Relaxed surfaces of BiTa7O19 (P-6c2)

Miller indices refer to the conventional cell with roughly a = 6.2 Å, c = 20.0 Å. A slab's termination, or an adsorbate's site, needn't be the most stable one. Unless it was free, the lattice is the bulk crystal's, which may come from another functional.

A (11-22) slab (8 Bi, 152 O and 56 Ta atoms), relaxed in r2SCAN with the first 96 atoms held:
216
Lattice="10.784 0 0 0 20.9996 0 0 0 28.1721" pbc="T T F"
O 3.595 4.534 11.607
Ta 3.734 11.316 11.629
Ta 10.641 11.318 11.622
O 8.987 15.034 11.607
O 2.066 6.808 11.71
O 6.967 13.253 11.722
O 0 5.165 11.803
O 5.392 15.664 11.803
O 10.25 19.631 11.95
O 1.797 11.143 12.002
O 1.797 0.628 12.052
O 4.052 13.132 12.112
O 5.864 4.561 12.416
O 8.515 4.561 12.417
O 7.458 19.495 12.389
Ta 3.734 0.559 12.457
Ta 10.641 0.557 12.464
O 10.548 13.018 12.479
Ta 7.194 14.976 12.505
Bi 0 7.731 12.6
Ta 3.595 7.731 12.6
Bi 5.392 18.231 12.6
Ta 8.987 18.231 12.6
Ta 7.194 0.486 12.694
O 10.548 2.443 12.72
Ta 3.734 14.903 12.742
Ta 10.641 14.905 12.735
O 5.864 10.901 12.783
O 8.515 10.901 12.782
O 7.458 16.967 12.81
O 4.052 2.329 13.087
O 1.797 14.834 13.147
O 1.797 4.318 13.197
O 10.25 16.83 13.249
O 0 10.297 13.396
O 5.392 20.797 13.396
O 6.967 2.208 13.477
O 2.066 8.653 13.489
O 8.987 0.427 13.592
Ta 3.734 4.146 13.57
Ta 10.641 4.143 13.577
O 3.595 10.927 13.592
O 3.86 16.692 13.694
Ta 7.194 4.072 13.807
O 3.86 6.16 13.799
O 4.858 8.517 13.928
O 5.864 14.591 13.928
O 8.515 14.591 13.928
O 10.25 6.022 14.244
O 0.472 20.947 14.244
O 3.123 20.947 14.244
O 9.252 8.379 14.373
Ta 1.802 10.467 14.365
O 9.252 18.846 14.478
O 8.987 3.611 14.58
Ta 5.249 10.395 14.595
Ta 9.126 10.393 14.602
O 3.595 14.111 14.58
O 7.458 5.885 14.683
O 1.575 12.33 14.695
O 5.392 4.242 14.776
O 0 14.741 14.776
O 4.858 18.708 14.923
O 7.189 10.22 14.975
O 7.189 20.705 15.025
O 9.444 12.209 15.085
O 0.472 3.638 15.39
O 3.123 3.638 15.39
O 2.066 18.572 15.362
Ta 5.249 20.634 15.437
Ta 9.126 20.636 15.43
O 5.156 12.095 15.452
Ta 1.802 14.053 15.478
Bi 5.392 6.808 15.573
Ta 8.987 6.808 15.573
Bi 0 17.308 15.573
Ta 3.595 17.308 15.573
O 5.156 1.52 15.693
Ta 5.249 13.982 15.708
Ta 9.126 13.98 15.715
Ta 1.802 20.562 15.667
O 0.472 9.978 15.756
O 3.123 9.978 15.755
O 2.066 16.044 15.783
O 9.444 1.406 16.061
O 7.189 13.911 16.12
O 7.189 3.395 16.17
O 4.858 15.907 16.222
O 5.392 9.374 16.369
O 0 19.874 16.369
O 1.575 1.285 16.451
Ta 9.126 3.223 16.544
O 7.458 7.73 16.462
Ta 5.249 3.22 16.551
O 8.987 10.004 16.565
O 3.595 20.504 16.565
O 0.044 12.268 7.388
O 3.295 12.344 7.402
O 5.24 10.374 8.059
O 7.438 12.202 8.141
O 0.291 1.734 8.297
O 3.497 1.742 8.311
Ta 1.611 12.518 8.394
O 9.372 10.103 8.502
O 3.527 16.077 8.521
O 7.385 8.014 8.586
Ta 4.792 12.103 8.605
Ta 9.17 12.123 8.598
O 1.619 14.304 8.647
O 10.68 16.5 8.738
O 9.192 20.699 8.662
O 7.134 1.47 8.974
O 9.347 14.061 9.044
O 4.827 20.431 8.975
O 5.191 13.975 9.083
Ta 1.824 1.586 9.286
O 2.057 20.455 9.289
Ta 8.983 1.408 9.44
O 0.365 5.535 9.444
Bi 5.499 8.684 9.4
Ta 5.142 1.481 9.458
O 3.505 5.586 9.488
Ta 1.637 16.087 9.497
O 5.278 3.337 9.741
Ta 8.728 8.763 9.651
O 3.131 11.826 9.732
Ta 4.881 15.777 9.735
O 7.216 15.917 9.651
O 2.132 17.912 9.674
Bi 10.708 19.576 9.654
O 9.209 3.388 9.763
Ta 9.095 15.792 9.788
Ta 3.605 19.324 9.784
O 0.509 11.889 9.865
O 4.861 17.764 10.085
O 1.727 3.246 10.174
O 7.175 5.347 10.246
O 0.019 0.698 10.445
Ta 1.862 5.164 10.427
O 5.418 11.491 10.407
O 9.272 7.091 10.467
O 8.886 11.82 10.515
O 3.576 1.246 10.632
Ta 5.191 5.079 10.627
Ta 9.096 5.069 10.597
O 7.225 9.57 10.6
O 9.214 17.559 10.789
O 3.189 15.483 10.861
O 10.123 9.493 11.038
O 0.529 15.541 10.987
O 5.837 0.823 11.276
O 8.512 0.94 11.268
O 4.907 6.97 11.306
O 3.904 9.377 11.407
Ta 7.166 11.401 11.52
O 3.761 19.65 11.624
O 9.153 15.888 16.548
Ta 1.774 3.137 16.652
O 9.295 5.161 16.765
O 10.299 7.569 16.866
O 3.12 13.599 16.904
O 0.445 13.715 16.896
O 4.731 5.046 17.134
O 5.921 19.997 17.185
O 8.581 20.055 17.311
O 3.822 17.98 17.383
Ta 10.583 9.46 17.546
O 8.968 13.293 17.54
O 1.833 4.968 17.572
Ta 3.704 9.47 17.575
O 3.495 2.719 17.657
O 3.88 7.448 17.705
Ta 7.253 9.375 17.745
O 5.411 13.841 17.727
O 0.026 3.048 17.765
O 1.783 9.192 17.927
O 7.119 11.292 17.998
O 10.253 17.774 18.087
O 5.901 2.65 18.307
O 8.523 2.713 18.44
O 3.817 11.151 18.409
O 10.67 11.202 18.431
Ta 8.997 16.214 18.388
Ta 3.703 19.747 18.384
Ta 10.273 19.761 18.437
Ta 3.336 5.776 18.521
Bi 5.316 15.963 18.518
O 7.524 17.626 18.498
O 1.824 19.621 18.521
O 5.757 9.003 18.728
O 8.897 8.953 18.684
Ta 3.591 13.131 18.732
Ta 10.534 13.057 18.714
Ta 7.029 19.451 18.675
Bi 0.107 5.855 18.772
Ta 7.216 12.953 18.886
O 7.449 15.083 18.883
O 3.955 0.478 19.128
O 10.583 0.563 19.089
O 1.742 13.069 19.198
O 10.219 15.107 19.197
O 5.288 19.038 19.435
O 7.011 0.235 19.525
O 3.8 14.84 19.51
Ta 3.778 2.415 19.574
Ta 10.184 2.436 19.567
O 1.993 6.524 19.586
O 3.98 4.436 19.67
O 8.919 19.461 19.651
Ta 7.003 2.021 19.778
O 5.683 12.804 19.875
O 8.889 12.796 19.861
O 2.046 2.337 20.031
O 10.632 4.164 20.113
O 8.687 2.195 20.77
O 5.436 2.271 20.784

A (11-20) slab (8 Bi, 152 O and 56 Ta atoms), relaxed in r2SCAN with the first 98 atoms held:
216
Lattice="10.784 0 0 0 20.0554 0 0 0 28.9353" pbc="T T F"
Ta 3.734 3.136 11.788
Ta 10.641 3.136 11.796
Ta 3.734 6.891 11.788
Ta 10.641 6.891 11.796
O 10.25 1.145 11.875
O 4.052 5.014 11.865
O 10.25 8.883 11.875
Ta 7.194 3.136 12.036
Ta 7.194 6.891 12.036
O 0.472 13.109 12.146
O 3.123 13.109 12.146
O 0.472 16.974 12.146
O 3.123 16.974 12.146
O 7.458 1.145 12.335
O 6.967 5.014 12.274
O 7.458 8.883 12.335
Bi 5.392 0 12.911
Ta 8.987 0 12.911
O 5.392 2.687 12.911
O 8.987 3.347 12.911
O 8.987 6.681 12.911
O 5.392 7.341 12.911
Bi 5.392 10.028 12.911
Ta 8.987 10.028 12.911
O 5.392 12.715 12.911
O 8.987 13.375 12.911
O 8.987 16.708 12.911
O 5.392 17.368 12.911
O 7.458 11.172 13.487
O 6.967 15.042 13.548
O 7.458 18.911 13.487
O 0.472 3.082 13.676
O 3.123 3.082 13.676
O 0.472 6.946 13.676
O 3.123 6.946 13.676
Ta 7.194 13.164 13.786
Ta 7.194 16.919 13.786
O 10.25 11.172 13.947
O 10.25 18.911 13.947
Ta 3.734 13.164 14.034
Ta 10.641 13.164 14.027
O 4.052 15.042 13.957
Ta 3.734 16.919 14.034
Ta 10.641 16.919 14.027
O 10.548 15.042 14.341
O 3.86 11.172 14.412
O 1.797 13.109 14.441
O 1.797 16.974 14.441
O 3.86 18.911 14.412
O 9.252 1.145 14.523
O 7.189 3.082 14.494
O 7.189 6.946 14.494
O 9.252 8.883 14.523
O 5.156 5.014 14.594
Ta 5.249 3.136 14.909
Ta 9.126 3.136 14.901
Ta 5.249 6.891 14.909
Ta 9.126 6.891 14.901
O 4.858 1.145 14.988
O 9.444 5.014 14.979
O 4.858 8.883 14.988
Ta 1.802 3.136 15.149
Ta 1.802 6.891 15.149
O 5.864 13.109 15.259
O 8.515 13.109 15.259
O 5.864 16.974 15.259
O 8.515 16.974 15.259
O 2.066 1.145 15.448
O 1.575 5.014 15.387
O 2.066 8.883 15.448
Bi 0 0 16.024
Ta 3.595 0 16.024
O 0 2.687 16.024
O 3.595 3.347 16.024
O 3.595 6.681 16.024
O 0 7.341 16.024
Bi 0 10.028 16.024
Ta 3.595 10.028 16.024
O 0 12.715 16.024
O 3.595 13.375 16.024
O 3.595 16.708 16.024
O 0 17.368 16.024
O 2.066 11.172 16.6
O 2.066 18.911 16.6
O 1.575 15.042 16.661
O 5.864 3.082 16.789
O 8.515 3.082 16.789
O 5.864 6.946 16.789
O 8.515 6.946 16.789
Ta 1.802 13.164 16.899
Ta 1.802 16.919 16.899
O 4.858 11.172 17.06
Ta 5.249 13.164 17.14
Ta 9.126 13.164 17.147
O 9.444 15.042 17.07
Ta 5.249 16.919 17.14
Ta 9.126 16.919 17.147
O 4.858 18.911 17.06
O 0.573 2.874 7.199
O 0.573 7.154 7.199
O 3.597 3.027 7.463
O 3.597 7 7.463
O 7.053 2.997 8.169
O 7.053 7.03 8.169
O 9.235 1.315 8.306
O 9.214 5.014 8.269
O 9.235 8.713 8.306
Ta 1.859 3.14 8.374
Ta 1.859 6.888 8.374
O 5.242 5.014 8.547
Ta 5.103 3.108 8.688
Ta 8.861 3.123 8.664
O 1.687 5.014 8.695
Ta 5.103 6.919 8.688
Ta 8.861 6.905 8.664
O 4.813 1.018 8.853
O 4.813 9.01 8.853
O 2.053 1.149 9.119
O 2.053 8.878 9.119
Bi 10.726 0.5 9.611
Bi 10.726 9.528 9.611
O 3.804 13.356 9.722
O 3.804 16.727 9.722
O 0.043 2.742 9.762
O 0.043 7.285 9.762
O 0.025 12.903 9.777
O 0.025 17.18 9.777
Ta 3.594 0.164 9.942
O 3.517 3.257 9.866
O 3.517 6.771 9.866
Ta 3.594 9.864 9.942
O 2.245 11.326 10.03
O 2.245 18.757 10.03
O 1.762 15.042 10.283
O 8.465 3.151 10.519
O 8.465 6.877 10.519
O 5.816 3.015 10.604
O 5.816 7.013 10.604
Ta 1.922 13.154 10.605
Ta 1.922 16.929 10.605
O 7.181 13.065 10.719
O 9.233 15.042 10.726
O 7.181 17.018 10.719
O 4.901 11.144 10.797
O 4.901 18.939 10.797
Ta 5.235 13.158 10.931
Ta 5.235 16.925 10.931
Ta 9.353 13.127 10.966
Ta 9.353 16.956 10.966
O 9.187 11.199 11.34
O 5.26 15.042 11.303
O 9.187 18.884 11.34
O 10.495 5.014 11.458
O 3.696 1.065 11.589
O 1.774 3.08 11.588
O 1.774 6.947 11.588
O 3.696 8.963 11.589
O 9.088 11.092 17.347
O 7.166 13.108 17.347
O 7.166 16.975 17.347
O 9.088 18.991 17.347
O 5.103 15.042 17.477
O 3.795 1.172 17.595
O 10.652 5.014 17.632
O 3.795 8.856 17.595
Ta 3.961 3.099 17.969
Ta 10.627 3.131 18.004
Ta 3.961 6.929 17.969
Ta 10.627 6.897 18.004
O 10.293 1.116 18.138
O 10.293 8.912 18.138
O 1.789 3.037 18.216
O 3.841 5.014 18.209
O 1.789 6.991 18.216
Ta 7.314 3.127 18.331
Ta 7.314 6.901 18.331
O 0.424 13.043 18.331
O 0.424 17.041 18.331
O 3.073 13.179 18.416
O 3.073 16.904 18.416
O 7.154 5.014 18.652
O 7.637 1.298 18.905
O 7.637 8.73 18.905
Ta 8.986 10.191 18.993
Ta 8.986 19.892 18.993
O 8.909 13.284 19.07
O 8.909 16.799 19.07
O 5.417 2.876 19.158
O 9.196 3.328 19.213
O 9.196 6.699 19.213
O 5.417 7.152 19.158
O 5.435 12.77 19.173
O 5.435 17.313 19.173
Bi 5.334 10.527 19.324
Bi 5.334 19.556 19.324
O 7.445 11.177 19.816
O 7.445 18.906 19.816
O 10.205 11.046 20.082
O 10.205 19.037 20.082
Ta 10.495 13.136 20.248
O 7.079 15.042 20.24
Ta 10.495 16.947 20.248
Ta 3.469 13.151 20.272
Ta 3.469 16.933 20.272
O 10.634 15.042 20.388
O 3.843 11.343 20.63
Ta 7.251 13.167 20.561
Ta 7.251 16.916 20.561
O 3.843 18.74 20.63
O 3.822 15.042 20.666
O 1.661 13.025 20.767
O 1.661 17.058 20.767
O 8.989 13.055 21.472
O 8.989 17.028 21.472
O 5.965 12.902 21.736
O 5.965 17.181 21.736

A (10-16) slab (8 Bi, 152 O and 56 Ta atoms), relaxed in r2SCAN with the first 78 atoms held:
216
Lattice="6.2261 0 0 0 38.064 0 0 0 26.2305" pbc="T T F"
O 5.461 16.18 11.118
O 3.878 35.212 11.118
O 1.43 12.308 11.245
O 1.683 31.34 11.245
O 4.643 8.435 11.373
Ta 0.875 8.467 11.417
Ta 2.238 27.499 11.417
O 4.696 27.467 11.373
O 1.501 4.585 11.48
O 1.612 23.617 11.48
O 4.159 11.369 11.827
Ta 3.988 15.029 11.768
O 1.53 15.054 11.816
O 5.181 30.401 11.827
O 1.583 34.086 11.816
Ta 5.351 34.061 11.768
O 4.149 18.675 11.85
O 5.19 37.707 11.85
O 0 6.699 11.984
O 3.113 25.731 11.984
O 2.348 7.308 12.071
O 0.765 26.34 12.071
O 3.689 3.06 12.426
Ta 4.229 6.814 12.441
O 1.501 17.828 12.376
O 5.65 22.092 12.426
Ta 5.111 25.846 12.441
O 1.612 36.86 12.376
Bi 3.113 0.701 12.541
O 5.461 13.927 12.514
Bi 0 19.733 12.541
O 3.878 32.959 12.514
Ta 1.115 13.376 12.792
Ta 1.998 32.408 12.792
O 0.637 9.264 13.132
O 3.113 13.734 13.099
O 2.476 28.296 13.132
O 0 32.766 13.099
Ta 1.123 5.526 13.24
Ta 1.99 24.558 13.24
O 3.689 16.303 13.321
O 5.65 35.335 13.321
O 5.461 4.978 13.516
O 3.113 5.519 13.492
O 0 11.859 13.485
Ta 3.113 18.205 13.488
O 3.878 24.01 13.516
O 0 24.551 13.492
O 3.113 30.891 13.485
Ta 0 37.237 13.488
Ta 4.236 12.088 13.591
Ta 5.103 31.12 13.591
O 1.036 0.85 13.796
O 2.077 19.882 13.796
O 2.348 11.597 13.959
O 0.765 30.629 13.959
O 4.543 7.725 14.086
O 4.796 26.757 14.086
O 1.53 3.852 14.214
O 1.583 22.884 14.214
O 4.614 0.002 14.321
Ta 3.988 3.884 14.258
O 4.725 19.034 14.321
Ta 5.351 22.916 14.258
Ta 0.875 10.446 14.609
Ta 2.238 29.478 14.609
O 1.046 6.787 14.668
O 4.643 10.471 14.657
O 1.036 14.093 14.691
O 2.067 25.819 14.668
O 4.696 29.503 14.657
O 2.077 33.125 14.691
O 3.113 2.116 14.825
O 0 21.148 14.825
O 5.461 2.725 14.912
O 3.878 21.757 14.912
O 4.614 13.245 15.217
O 4.725 32.277 15.217
O 6.161 7.62 6.681
O 3.178 26.652 6.681
O 1.162 17.951 7.121
O 1.951 36.983 7.121
O 2.801 13.826 7.242
O 0.312 32.858 7.242
O 5.55 13.832 7.34
O 3.789 32.864 7.34
O 3.544 1.201 7.561
O 5.795 20.233 7.561
O 0.591 1.389 7.727
O 2.522 20.421 7.727
Ta 1.074 14.45 7.804
Ta 2.039 33.482 7.804
O 1.032 10.18 7.996
O 2.081 29.212 7.996
Ta 6.213 8.607 8.104
Ta 3.126 27.639 8.104
O 4.379 17.104 8.218
O 4.961 36.136 8.218
Ta 2.011 0.143 8.324
Ta 1.102 19.175 8.324
Ta 5.095 1.82 8.358
Ta 4.244 20.852 8.358
Ta 4.149 13.088 8.485
Ta 5.19 32.12 8.485
O 4.478 9.136 8.651
O 4.861 28.168 8.651
O 1.035 15.851 8.948
O 2.079 34.883 8.948
O 2.042 4.322 9.05
O 1.071 23.354 9.05
O 3.056 11.517 9.063
O 1.131 13.214 9.066
O 0.057 30.549 9.063
O 1.982 32.246 9.066
O 5.396 11.731 9.187
O 3.943 30.763 9.187
O 4.808 3.468 9.278
O 4.531 22.5 9.278
O 0.687 7.551 9.573
Ta 1.14 11.326 9.619
O 2.426 26.583 9.573
Ta 1.973 30.358 9.619
O 5.124 0.73 9.73
O 2.261 18.262 9.697
O 4.216 19.762 9.73
O 0.852 37.294 9.697
Bi 0.213 5.241 9.828
Ta 4.252 17.724 9.844
Bi 2.9 24.273 9.828
Ta 5.087 36.756 9.844
O 6.208 18.232 9.903
O 3.131 37.264 9.903
O 4.003 14.021 10.022
O 5.337 33.053 10.022
Ta 4.196 10.15 10.306
Ta 5.144 29.182 10.306
O 2.617 1.908 10.412
O 0.496 20.94 10.412
Ta 3.098 3.718 10.476
Ta 0.015 22.75 10.476
O 2.31 9.649 10.591
O 6.212 10.03 10.571
O 3.088 16.316 10.609
O 0.803 28.681 10.591
O 3.128 29.062 10.571
O 0.025 35.348 10.609
Ta 1.148 16.779 10.712
Ta 1.965 35.811 10.712
O 4.192 5.376 11.026
O 5.147 24.408 11.026
Ta 1.084 2.184 15.254
Ta 2.029 21.216 15.254
O 2.354 9.24 15.408
Bi 2.916 14.817 15.435
O 0.759 28.272 15.408
Bi 0.197 33.849 15.435
O 2.348 17.37 15.466
O 0.765 36.402 15.466
Ta 4.26 8.792 15.716
O 0.02 9.05 15.665
Ta 5.079 27.824 15.716
O 3.093 28.082 15.665
Ta 4.169 1.078 16.138
O 3.957 4.654 16.107
Ta 5.17 20.11 16.138
O 5.382 23.686 16.107
O 0.591 11.562 16.281
O 2.522 30.594 16.281
O 2.215 0.581 16.395
Ta 1.194 7.687 16.428
O 5.206 18.049 16.386
O 0.898 19.613 16.395
Ta 1.919 26.719 16.428
O 4.134 37.081 16.386
O 6.133 0.759 16.46
O 3.206 19.791 16.46
Ta 6.202 13.521 16.579
Ta 3.138 32.553 16.579
O 1.259 5.667 16.766
O 5.463 7.101 16.813
O 3.129 7.324 16.808
O 1.854 24.699 16.766
O 3.877 26.133 16.813
O 6.21 26.356 16.808
O 5.207 15.314 16.959
Ta 2.146 18.287 17.041
O 4.132 34.345 16.959
Ta 0.967 37.319 17.041
O 1.253 2.991 17.056
O 1.622 14.251 17.144
O 1.86 22.023 17.056
O 1.491 33.283 17.144
O 4.453 9.757 17.387
O 4.886 28.789 17.387
Ta 4.228 5.804 17.487
Ta 5.111 24.836 17.487
O 4.159 2.055 17.596
O 5.18 21.087 17.596
Ta 5.24 16.967 17.769
Ta 4.099 35.999 17.769
O 1.086 8.702 18.007
O 2.027 27.734 18.007
Ta 1.2 4.526 18.087
O 5.515 12.851 18.111
Ta 1.913 23.558 18.087
O 3.824 31.883 18.111
Bi 6.154 10.576 18.204
Bi 3.186 29.608 18.204
O 0.758 17.537 18.26
O 3.509 17.575 18.32
O 2.355 36.569 18.26
O 5.83 36.607 18.32
O 5.677 5.049 18.615
O 3.662 24.081 18.615
O 2.85 5.194 18.795
O 0.263 24.226 18.795

A (11-21) slab (8 Bi, 152 O and 56 Ta atoms), relaxed in r2SCAN with the first 91 atoms held:
216
Lattice="10.784 0 0 5.392 20.2955 0 0 0 28.259" pbc="T T F"
Ta 3.734 1.839 11.745
O 10.548 3.741 11.73
Ta 10.641 1.838 11.753
O 1.797 5.666 11.927
O 14.379 15.556 11.86
Ta 7.194 1.801 11.99
O 4.858 9.926 12.035
O 10.784 16.208 11.962
O 12.85 20.082 11.98
O 4.052 3.682 12.11
Ta 12.586 11.919 12.181
O 12.359 13.811 12.234
Ta 3.734 5.55 12.321
Ta 10.641 5.549 12.329
O 3.86 7.576 12.253
Ta 5.249 11.882 12.419
Ta 9.126 11.881 12.426
Bi 10.784 18.863 12.374
Ta 14.379 18.863 12.374
O 6.967 3.62 12.513
O 9.252 9.855 12.495
Ta 7.194 5.512 12.566
O 9.444 13.748 12.638
O 10.25 7.504 12.713
O 5.392 1.223 12.786
O 7.189 11.765 12.821
Ta 12.586 15.63 12.757
O 12.85 17.644 12.767
O 8.987 1.875 12.887
O 5.156 13.689 13.018
Ta 5.249 15.593 12.995
Ta 9.126 15.592 13.002
O 7.458 7.434 13.167
O 4.858 17.573 13.222
O 8.987 5.169 13.399
O 7.189 15.583 13.413
O 5.392 5.821 13.5
O 0.472 1.495 13.602
O 3.123 1.495 13.603
O 3.123 11.639 13.628
O 11.256 11.639 13.629
O 9.252 17.502 13.682
Bi 5.392 8.477 13.912
Ta 8.987 8.477 13.912
O 14.644 19.747 14.142
O 3.123 5.314 14.195
O 11.256 5.314 14.195
O 11.256 15.458 14.221
O 13.907 15.458 14.221
O 5.392 11.132 14.324
O 7.189 1.37 14.41
O 8.987 11.784 14.425
O 10.25 19.676 14.602
O 7.458 9.519 14.657
Ta 5.249 1.36 14.829
Ta 9.126 1.361 14.822
O 5.156 3.264 14.806
O 8.987 15.078 14.937
O 7.189 5.188 15.003
O 5.392 15.73 15.038
Ta 1.802 1.323 15.067
O 10.25 9.449 15.111
O 7.458 19.605 15.056
O 9.444 3.205 15.186
O 9.252 7.098 15.329
Ta 7.194 11.441 15.257
O 6.967 13.333 15.311
Ta 5.249 5.071 15.405
Ta 9.126 5.072 15.398
Bi 5.392 18.386 15.45
Ta 8.987 18.386 15.45
Ta 3.734 11.403 15.502
Ta 10.641 11.405 15.495
O 1.575 3.142 15.589
Ta 1.802 5.034 15.643
O 3.86 9.377 15.571
O 4.052 13.271 15.714
O 4.858 7.027 15.789
Ta 7.194 15.152 15.833
O 7.458 17.166 15.844
O 10.784 0.745 15.862
O 12.581 11.287 15.897
O 3.595 1.397 15.963
O 10.548 13.212 16.094
Ta 10.641 15.115 16.071
Ta 14.518 15.114 16.078
O 2.066 6.956 16.243
O 10.25 17.096 16.298
O 3.595 4.692 16.475
O 12.581 15.105 16.49
O 10.784 5.344 16.576
O 11.059 2.347 7.4
O 3.565 2.346 7.477
O 11.585 6.264 7.751
O 9.229 0.41 8.098
O 7.145 2.167 8.138
O 3.652 6.173 8.098
O 5.433 12.325 8.139
O 8.705 12.392 8.136
Ta 1.825 2.28 8.355
O 4.889 0.068 8.45
O 1.963 0.186 8.584
Ta 5.218 2.204 8.635
Ta 9.028 2.222 8.622
O 9.254 4.17 8.579
O 8.906 16.293 8.695
O 7.109 6.109 8.787
O 5.244 4.02 8.882
O 5.319 16.706 8.854
O 9.365 7.755 8.957
O 10.647 10.508 8.954
O 12.729 12.399 9
O 1.814 3.985 9.138
Ta 1.886 5.938 9.072
Ta 7.021 12.672 9.085
O 7.037 14.482 9.127
Ta 5.159 6.017 9.246
Bi 5.3 19.694 9.244
Ta 8.944 5.962 9.269
Ta 10.24 12.247 9.327
Ta 3.734 12.314 9.332
O 3.972 14.321 9.433
O 3.891 10.407 9.502
Ta 8.949 19.728 9.531
O 10.543 14.253 9.571
O 10.864 1.664 9.745
Ta 7.063 16.389 9.67
O 7.536 18.228 9.722
O 3.507 1.698 9.794
O 4.923 7.909 9.752
O 12.607 16.222 9.804
O 2.116 7.923 9.869
Ta 10.288 16.105 9.919
Ta 14.489 16.086 9.95
O 10.229 18.146 10.136
O 10.84 6.101 10.313
Bi 10.792 8.703 10.282
O 3.642 5.583 10.404
O 8.51 2.036 10.507
O 8.535 12.11 10.503
O 5.812 1.885 10.555
O 5.921 12.234 10.637
Ta 3.636 8.923 10.686
O 14.606 17.975 10.698
O 8.556 5.745 11.136
O 8.575 15.937 11.103
O 5.936 5.766 11.165
O 10.792 11.904 11.214
O 5.915 16.004 11.212
O 3.559 12.366 11.285
O 9.111 20.086 11.417
O 12.863 10.146 11.482
O 15.623 20.162 11.546
O 1.801 1.876 11.571
O 5.9 1.038 16.721
O 5.862 11.181 16.736
O 14.517 17.143 16.681
O 8.578 1.073 16.805
O 8.513 11.227 16.791
Ta 3.552 8.055 16.904
Bi 10.826 8.332 16.955
O 9.22 19.274 17.222
O 5.87 4.718 17.269
O 8.485 14.907 17.337
O 5.811 15.057 17.308
O 8.58 4.784 17.358
O 10.762 10.572 17.394
O 3.587 11.299 17.496
Ta 3.717 0.815 17.836
O 12.902 9.039 17.829
Ta 10.244 0.899 17.922
O 1.848 0.804 18.02
O 14.346 14.667 17.998
O 15.644 19.246 17.969
O 10.794 15.27 18.111
O 4.958 8.886 18.216
Ta 7.024 0.767 18.272
O 3.92 2.695 18.446
O 10.573 2.82 18.363
Ta 3.701 4.538 18.396
Ta 10.372 4.695 18.388
O 3.849 6.609 18.419
Ta 14.337 17.759 18.424
O 12.911 19.201 18.354
O 1.83 4.644 18.515
Ta 9.041 10.925 18.61
Ta 5.185 11.026 18.571
Bi 10.687 17.48 18.554
O 9.141 8.787 18.679
Ta 6.995 4.537 18.788
Ta 12.642 10.878 18.801
O 12.487 12.776 18.771
O 7.042 2.699 18.874
O 5.29 0.425 19.07
O 10.656 6.471 19.132
O 7.043 6.708 19.07
O 7.167 10.658 19.07
O 12.831 16.68 19.071
O 8.911 0.884 19.201
O 9.181 12.707 19.177
O 5.29 12.785 19.197
Ta 5.116 14.732 19.179
Ta 8.947 14.725 19.188
Ta 12.595 14.584 19.375
O 4.798 16.756 19.379
O 5.257 4.837 19.727
O 8.787 4.926 19.706
Ta 8.892 7.163 19.688
O 11.071 10.578 19.738
O 7.104 14.74 19.673
O 9.168 16.524 19.708
Bi 5.185 7.467 19.785
O 3.503 10.595 19.771
O 11.096 14.572 20.404
O 14.265 14.576 20.364
O 8.768 7.614 21.346
